Relaxed crystal structures

Sr2CaSi2O7 (P-421m), relaxed in r2SCAN:
{"group": "P-42_1m", "cell": {"a": 8.338, "c": 5.24}, "sites": [["Sr", "4e", 0.1716, 0.6716, 0.5066], ["Ca", "2a", 0, 0, 0], ["Si", "4e", 0.3644, 0.8644, 0.0868], ["O", "2c", 0, 0.5, 0.8254], ["O", "4e", 0.3517, 0.8517, 0.7822], ["O", "8f", 0.0753, 0.204, 0.7643]]}

Sr2Al2TiO7 (P-421m), relaxed in r2SCAN:
{"group": "P-42_1m", "cell": {"a": 8.014, "c": 5.326}, "sites": [["Sr", "4e", 0.1577, 0.6577, 0.4899], ["Ti", "2a", 0, 0, 0], ["Al", "4e", 0.3606, 0.8606, 0.0352], ["O", "2c", 0, 0.5, 0.8291], ["O", "4e", 0.3549, 0.8549, 0.714], ["O", "8f", 0.0863, 0.1682, 0.8115]]}

Sr2Al2HfO7 (P-421m), relaxed in r2SCAN:
{"group": "P-42_1m", "cell": {"a": 8.184, "c": 5.331}, "sites": [["Sr", "4e", 0.1585, 0.6585, 0.4906], ["Hf", "2a", 0, 0, 0], ["Al", "4e", 0.3623, 0.8623, 0.053], ["O", "2c", 0, 0.5, 0.8183], ["O", "4e", 0.3517, 0.8517, 0.7319], ["O", "8f", 0.0845, 0.1764, 0.792]]}
